Relaxed structures from a DFT study of these cases:
- the step along [1-10] on the (110) surface of MoSi2; C11b structure, unreconstructed, one layer high, from the vicinal (2 2 -1) surface with terraces 15.6 Å wide
- the (2 2 -1) surface of MoSi2; C11b structure, unreconstructed, vicinal to (110)

They can include metastable forms, forms that only their symmetry keeps from distorting, and reference structures, such as a clean host or a free molecule. Many lattices were held, and may come from another functional.

A slab (33 Mo and 64 Si atoms), relaxed in PBEsol:
97
Lattice="4.5128 0 0 2.2564 15.8061 0 0 0 29.9" pbc="T T F"
Mo 4.513 1.372 6.133
Si 2.256 2.523 6.28
Si 4.513 3.853 6.475
Mo 2.256 5.126 6.669
Si 4.513 6.41 6.773
Si 2.256 7.754 6.967
Mo 4.513 9.021 7.22
Si 2.256 10.296 7.346
Si 4.513 11.647 7.515
Mo 2.256 12.887 7.782
Si 4.513 14.151 7.881
Si 2.256 15.5 7.943
Mo 2.256 0.997 8.299
Si 4.513 2.233 8.448
Si 2.256 3.557 8.62
Mo 4.513 4.846 8.85
Si 2.256 6.11 8.986
Si 4.513 7.436 9.168
Mo 2.256 8.705 9.39
Si 4.513 9.984 9.528
Si 2.256 11.309 9.732
Mo 4.513 12.567 9.946
Si 2.256 13.865 10.071
Si 4.513 15.163 10.28
Mo 4.513 0.626 10.485
Si 2.256 1.915 10.651
Si 4.513 3.227 10.868
Mo 2.256 4.516 11.061
Si 4.513 5.798 11.234
Si 2.256 7.103 11.419
Mo 4.513 8.386 11.609
Si 2.256 9.668 11.784
Si 4.513 10.975 11.971
Mo 2.256 12.257 12.162
Si 4.513 13.54 12.337
Si 2.256 14.843 12.524
Mo 2.256 0.32 12.718
Si 4.513 1.593 12.895
Si 2.256 2.907 13.089
Mo 4.513 4.19 13.28
Si 2.256 5.47 13.462
Si 4.513 6.784 13.65
Mo 2.256 8.063 13.837
Si 4.513 9.345 14.016
Si 2.256 10.658 14.202
Mo 4.513 11.936 14.391
Si 2.256 13.218 14.574
Si 4.513 14.527 14.766
Mo 0 0 14.95
Si 2.256 1.279 15.134
Si 4.513 2.588 15.326
Mo 2.256 3.87 15.509
Si 4.513 5.148 15.698
Si 2.256 6.461 15.884
Mo 4.513 7.743 16.063
Si 2.256 9.023 16.25
Si 4.513 10.336 16.438
Mo 2.256 11.616 16.62
Si 4.513 12.899 16.811
Si 2.256 14.213 17.005
Mo 4.513 15.486 17.182
Si 4.513 0.963 17.376
Si 2.256 2.266 17.563
Mo 4.513 3.549 17.738
Si 2.256 4.832 17.929
Si 4.513 6.138 18.116
Mo 2.256 7.42 18.291
Si 4.513 8.703 18.481
Si 2.256 10.008 18.666
Mo 4.513 11.29 18.839
Si 2.256 12.579 19.032
Si 4.513 13.891 19.249
Mo 2.256 15.18 19.415
Si 2.256 0.643 19.62
Si 4.513 1.941 19.829
Mo 2.256 3.239 19.954
Si 4.513 4.497 20.168
Si 2.256 5.822 20.372
Mo 4.513 7.102 20.51
Si 2.256 8.37 20.732
Si 4.513 9.696 20.914
Mo 2.256 10.96 21.05
Si 4.513 12.249 21.28
Si 2.256 13.573 21.452
Mo 4.513 14.809 21.601
Si 4.513 0.306 21.957
Si 2.256 1.655 22.019
Mo 4.513 2.919 22.118
Si 2.256 4.159 22.385
Si 4.513 5.51 22.554
Mo 2.256 6.785 22.68
Si 4.513 8.052 22.933
Si 2.256 9.396 23.127
Mo 4.513 10.681 23.231
Si 2.256 11.953 23.425
Si 4.513 13.283 23.62
Mo 2.256 14.434 23.767

A slab (24 Mo and 46 Si atoms), relaxed in PBEsol:
70
Lattice="4.5128 0 0 2.2564 15.8061 0 0 0 24.8" pbc="T T F"
Mo 3.385 2.986 6.093
Si 1.128 4.137 6.24
Si 3.385 5.466 6.433
Mo 1.128 6.74 6.627
Si 3.385 8.025 6.734
Si 5.641 9.369 6.931
Mo 3.385 10.637 7.18
Si 5.641 11.911 7.315
Si 3.385 13.258 7.483
Mo 5.641 14.498 7.743
Si 3.385 15.76 7.847
Si 3.385 1.307 7.908
Mo 1.128 2.607 8.258
Si 3.385 3.846 8.408
Si 1.128 5.171 8.58
Mo 3.385 6.458 8.808
Si 1.128 7.723 8.947
Si 3.385 9.05 9.13
Mo 5.641 10.318 9.351
Si 3.385 11.598 9.497
Si 5.641 12.923 9.701
Mo 3.385 14.18 9.911
Si 5.641 15.475 10.039
Si 1.128 0.968 10.246
Mo 3.385 2.237 10.444
Si 1.128 3.527 10.613
Si 3.385 4.838 10.828
Mo 1.128 6.129 11.017
Si 3.385 7.413 11.194
Si 5.641 8.717 11.381
Mo 3.385 10.002 11.568
Si 5.641 11.289 11.752
Si 3.385 12.594 11.944
Mo 5.641 13.871 12.125
Si 3.385 15.158 12.311
Si 3.385 0.648 12.489
Mo 1.128 1.935 12.675
Si 3.385 3.212 12.856
Si 1.128 4.518 13.048
Mo 3.385 5.804 13.232
Si 1.128 7.089 13.419
Si 3.385 8.394 13.606
Mo 5.641 9.677 13.783
Si 3.385 10.968 13.972
Si 5.641 12.279 14.187
Mo 3.385 13.569 14.356
Si 5.641 14.838 14.554
Si 1.128 0.331 14.761
Mo 3.385 1.626 14.889
Si 1.128 2.883 15.099
Si 3.385 4.208 15.303
Mo 1.128 5.488 15.449
Si 3.385 6.756 15.67
Si 5.641 8.084 15.853
Mo 3.385 9.348 15.992
Si 5.641 10.635 16.22
Si 3.385 11.96 16.392
Mo 5.641 13.199 16.542
Si 3.385 14.499 16.892
Si 3.385 0.046 16.953
Mo 1.128 1.308 17.057
Si 3.385 2.548 17.317
Si 1.128 3.895 17.485
Mo 3.385 5.169 17.62
Si 1.128 6.437 17.869
Si 3.385 7.781 18.066
Mo 5.641 9.066 18.173
Si 3.385 10.34 18.367
Si 5.641 11.67 18.56
Mo 3.385 12.82 18.707

A slab (32 Mo and 64 Si atoms), relaxed in PBEsol:
96
Lattice="4.5128 0 0 2.2564 15.8061 0 0 0 29.7" pbc="T T F"
Si 3.385 2.193 5.926
Mo 1.128 3.209 6.297
Si 3.385 4.53 6.421
Si 1.128 5.791 6.628
Mo 3.385 7.077 6.852
Si 5.641 8.343 6.972
Si 3.385 9.69 7.157
Mo 5.641 10.939 7.395
Si 3.385 12.226 7.513
Si 5.641 13.563 7.696
Si 3.385 0.279 8.02
Mo 3.385 14.818 7.975
Si 1.128 1.564 8.106
Mo 3.385 2.921 8.463
Si 1.128 4.152 8.626
Si 3.385 5.486 8.805
Mo 1.128 6.766 9.023
Si 3.385 8.037 9.168
Si 5.641 9.367 9.352
Mo 3.385 10.633 9.571
Si 5.641 11.912 9.708
Si 3.385 13.233 9.909
Mo 5.641 14.495 10.118
Si 3.385 15.796 10.262
Si 3.385 1.29 10.446
Mo 1.128 2.567 10.675
Si 3.385 3.852 10.846
Si 1.128 5.16 11.043
Mo 3.385 6.451 11.237
Si 1.128 7.729 11.414
Si 3.385 9.037 11.599
Mo 5.641 10.318 11.787
Si 3.385 11.602 11.967
Si 5.641 12.908 12.149
Mo 3.385 14.19 12.34
Si 5.641 15.472 12.516
Si 1.128 0.97 12.706
Mo 3.385 2.252 12.896
Si 1.128 3.53 13.072
Si 3.385 4.843 13.269
Mo 1.128 6.126 13.459
Si 3.385 7.407 13.639
Si 5.641 8.72 13.829
Mo 3.385 10 14.015
Si 5.641 11.283 14.198
Si 3.385 12.593 14.389
Mo 5.641 13.871 14.571
Si 3.385 15.152 14.754
Si 3.385 0.654 14.946
Mo 1.128 1.935 15.129
Si 3.385 3.213 15.311
Si 1.128 4.523 15.502
Mo 3.385 5.806 15.685
Si 1.128 7.086 15.871
Si 3.385 8.399 16.061
Mo 5.641 9.68 16.241
Si 3.385 10.963 16.431
Si 5.641 12.276 16.628
Mo 3.385 13.555 16.804
Si 5.641 14.836 16.994
Si 1.128 0.334 17.184
Mo 3.385 1.616 17.36
Si 1.128 2.898 17.551
Si 3.385 4.204 17.733
Mo 1.128 5.488 17.913
Si 3.385 6.769 18.101
Si 5.641 8.077 18.286
Mo 3.385 9.356 18.463
Si 5.641 10.646 18.657
Si 3.385 11.954 18.854
Mo 5.641 13.239 19.025
Si 3.385 14.517 19.254
Si 3.385 0.01 19.438
Mo 1.128 1.311 19.582
Si 3.385 2.573 19.791
Si 1.128 3.894 19.992
Mo 3.385 5.173 20.129
Si 1.128 6.439 20.348
Si 3.385 7.769 20.532
Mo 5.641 9.04 20.677
Si 3.385 10.32 20.895
Si 5.641 11.654 21.074
Mo 3.385 12.885 21.237
Si 5.641 14.242 21.594
Mo 3.385 0.988 21.725
Si 3.385 15.527 21.68
Si 1.128 2.244 22.004
Si 3.385 3.58 22.187
Mo 1.128 4.867 22.305
Si 3.385 6.116 22.543
Si 1.128 7.463 22.728
Mo 3.385 8.729 22.848
Si 5.641 10.015 23.072
Si 3.385 11.276 23.279
Mo 5.641 12.597 23.403
Si 3.385 13.613 23.774

A slab (23 Mo and 46 Si atoms), relaxed in PBEsol:
69
Lattice="4.5128 0 0 2.2564 15.8061 0 0 0 24.7" pbc="T T F"
Si 2.256 3.817 5.935
Mo 4.513 4.833 6.302
Si 2.256 6.155 6.426
Si 4.513 7.414 6.637
Mo 2.256 8.701 6.862
Si 4.513 9.963 6.987
Si 2.256 11.31 7.177
Mo 4.513 12.557 7.406
Si 2.256 13.843 7.531
Si 4.513 15.174 7.711
Mo 4.513 0.624 7.982
Si 2.256 1.893 8.032
Si 4.513 3.181 8.11
Mo 2.256 4.538 8.467
Si 4.513 5.771 8.632
Si 2.256 7.105 8.814
Mo 4.513 8.385 9.032
Si 2.256 9.656 9.185
Si 4.513 10.986 9.371
Mo 2.256 12.25 9.586
Si 4.513 13.528 9.727
Si 2.256 14.849 9.926
Mo 2.256 0.306 10.129
Si 4.513 1.605 10.272
Si 2.256 2.904 10.456
Mo 4.513 4.182 10.677
Si 2.256 5.468 10.853
Si 4.513 6.776 11.05
Mo 2.256 8.067 11.244
Si 4.513 9.35 11.428
Si 2.256 10.656 11.625
Mo 4.513 11.938 11.804
Si 2.256 13.224 11.988
Si 4.513 14.52 12.171
Mo 0 0 12.35
Si 2.256 1.286 12.529
Si 4.513 2.582 12.712
Mo 2.256 3.868 12.896
Si 4.513 5.15 13.075
Si 2.256 6.456 13.272
Mo 4.513 7.739 13.456
Si 2.256 9.031 13.65
Si 4.513 10.338 13.847
Mo 2.256 11.624 14.023
Si 4.513 12.903 14.244
Si 2.256 14.201 14.428
Mo 4.513 15.5 14.571
Si 4.513 0.958 14.774
Si 2.256 2.278 14.973
Mo 4.513 3.556 15.114
Si 2.256 4.82 15.329
Si 4.513 6.15 15.515
Mo 2.256 7.421 15.668
Si 4.513 8.702 15.886
Si 2.256 10.035 16.068
Mo 4.513 11.268 16.233
Si 2.256 12.625 16.59
Si 4.513 13.913 16.668
Mo 2.256 15.182 16.718
Si 2.256 0.632 16.989
Si 4.513 1.963 17.169
Mo 2.256 3.25 17.294
Si 4.513 4.496 17.523
Si 2.256 5.843 17.713
Mo 4.513 7.106 17.838
Si 2.256 8.392 18.063
Si 4.513 9.651 18.274
Mo 2.256 10.973 18.398
Si 4.513 11.989 18.765

A slab (31 Mo and 64 Si atoms), relaxed in PBEsol:
95
Lattice="4.5128 0 0 2.2564 15.8061 0 0 0 29.5" pbc="T T F"
Si 2.256 2.596 6.207
Si 4.513 3.956 6.238
Mo 2.256 5.142 6.487
Si 4.513 6.424 6.585
Si 2.256 7.765 6.781
Mo 4.513 9.013 7.025
Si 2.256 10.296 7.121
Si 4.513 11.642 7.31
Mo 2.256 12.883 7.583
Si 4.513 14.162 7.681
Si 2.256 15.483 7.848
Mo 2.256 0.987 8.091
Si 4.513 2.207 8.05
Si 2.256 3.576 8.472
Mo 4.513 4.854 8.648
Si 2.256 6.118 8.794
Si 4.513 7.439 8.975
Mo 2.256 8.706 9.187
Si 4.513 9.984 9.331
Si 2.256 11.306 9.526
Mo 4.513 12.571 9.742
Si 2.256 13.854 9.884
Si 4.513 15.166 10.098
Mo 4.513 0.625 10.281
Si 2.256 1.912 10.443
Si 4.513 3.214 10.63
Mo 2.256 4.513 10.86
Si 4.513 5.794 11.034
Si 2.256 7.104 11.222
Mo 4.513 8.387 11.409
Si 2.256 9.67 11.588
Si 4.513 10.976 11.771
Mo 2.256 12.257 11.961
Si 4.513 13.539 12.145
Si 2.256 14.852 12.316
Mo 2.256 0.321 12.519
Si 4.513 1.596 12.696
Si 2.256 2.907 12.883
Mo 4.513 4.187 13.076
Si 2.256 5.468 13.265
Si 4.513 6.782 13.449
Mo 2.256 8.063 13.637
Si 4.513 9.345 13.817
Si 2.256 10.66 14.007
Mo 4.513 11.937 14.19
Si 2.256 13.219 14.375
Si 4.513 14.53 14.568
Mo 0 0 14.75
Si 2.256 1.276 14.932
Si 4.513 2.587 15.125
Mo 2.256 3.869 15.31
Si 4.513 5.146 15.493
Si 2.256 6.461 15.683
Mo 4.513 7.743 15.863
Si 2.256 9.024 16.051
Si 4.513 10.338 16.235
Mo 2.256 11.619 16.424
Si 4.513 12.899 16.617
Si 2.256 14.211 16.804
Mo 4.513 15.485 16.981
Si 4.513 0.955 17.184
Si 2.256 2.267 17.355
Mo 4.513 3.549 17.539
Si 2.256 4.83 17.729
Si 4.513 6.137 17.912
Mo 2.256 7.419 18.091
Si 4.513 8.702 18.278
Si 2.256 10.012 18.466
Mo 4.513 11.293 18.64
Si 2.256 12.592 18.87
Si 4.513 13.894 19.057
Mo 2.256 15.181 19.219
Si 2.256 0.64 19.402
Si 4.513 1.952 19.616
Mo 2.256 3.236 19.758
Si 4.513 4.5 19.974
Si 2.256 5.822 20.169
Mo 4.513 7.1 20.313
Si 2.256 8.368 20.525
Si 4.513 9.688 20.706
Mo 2.256 10.952 20.852
Si 4.513 12.23 21.028
Si 2.256 13.6 21.45
Mo 4.513 14.819 21.409
Si 4.513 0.323 21.652
Si 2.256 1.644 21.819
Mo 4.513 2.923 21.917
Si 2.256 4.164 22.19
Si 4.513 5.51 22.379
Mo 2.256 6.793 22.475
Si 4.513 8.041 22.719
Si 2.256 9.382 22.915
Mo 4.513 10.664 23.013
Si 2.256 11.85 23.262
Si 4.513 13.21 23.293

A slab (22 Mo and 46 Si atoms), relaxed in PBEsol:
68
Lattice="4.5128 0 0 2.2564 15.8061 0 0 0 24.5" pbc="T T F"
Si 1.128 4.207 6.224
Si 3.385 5.568 6.248
Mo 1.128 6.754 6.498
Si 3.385 8.036 6.6
Si 5.641 9.377 6.794
Mo 3.385 10.626 7.035
Si 5.641 11.91 7.139
Si 3.385 13.254 7.332
Mo 5.641 14.496 7.596
Si 3.385 15.774 7.701
Si 3.385 1.288 7.862
Mo 1.128 2.598 8.105
Si 3.385 3.82 8.07
Si 1.128 5.188 8.487
Mo 3.385 6.464 8.659
Si 1.128 7.73 8.805
Si 3.385 9.053 8.989
Mo 5.641 10.319 9.196
Si 3.385 11.598 9.347
Si 5.641 12.918 9.545
Mo 3.385 14.184 9.755
Si 5.641 15.466 9.9
Si 1.128 0.968 10.116
Mo 3.385 2.238 10.294
Si 1.128 3.525 10.459
Si 3.385 4.826 10.644
Mo 1.128 6.127 10.871
Si 3.385 7.41 11.045
Si 5.641 8.72 11.229
Mo 3.385 10.006 11.421
Si 5.641 11.289 11.607
Si 3.385 12.592 11.79
Mo 5.641 13.871 11.968
Si 3.385 15.151 12.175
Si 3.385 0.655 12.325
Mo 1.128 1.935 12.532
Si 3.385 3.214 12.71
Si 1.128 4.517 12.893
Mo 3.385 5.8 13.079
Si 1.128 7.086 13.271
Si 3.385 8.396 13.455
Mo 5.641 9.679 13.629
Si 3.385 10.98 13.856
Si 5.641 12.282 14.041
Mo 3.385 13.568 14.206
Si 5.641 14.838 14.384
Si 1.128 0.34 14.6
Mo 3.385 1.622 14.745
Si 1.128 2.888 14.955
Si 3.385 4.209 15.153
Mo 1.128 5.487 15.304
Si 3.385 6.753 15.511
Si 5.641 8.076 15.695
Mo 3.385 9.342 15.841
Si 5.641 10.618 16.013
Si 3.385 11.986 16.43
Mo 5.641 13.209 16.395
Si 3.385 14.518 16.638
Si 3.385 0.032 16.799
Mo 1.128 1.31 16.904
Si 3.385 2.552 17.168
Si 1.128 3.896 17.361
Mo 3.385 5.18 17.465
Si 1.128 6.43 17.706
Si 3.385 7.77 17.9
Mo 5.641 9.052 18.002
Si 3.385 10.238 18.252
Si 5.641 11.599 18.276
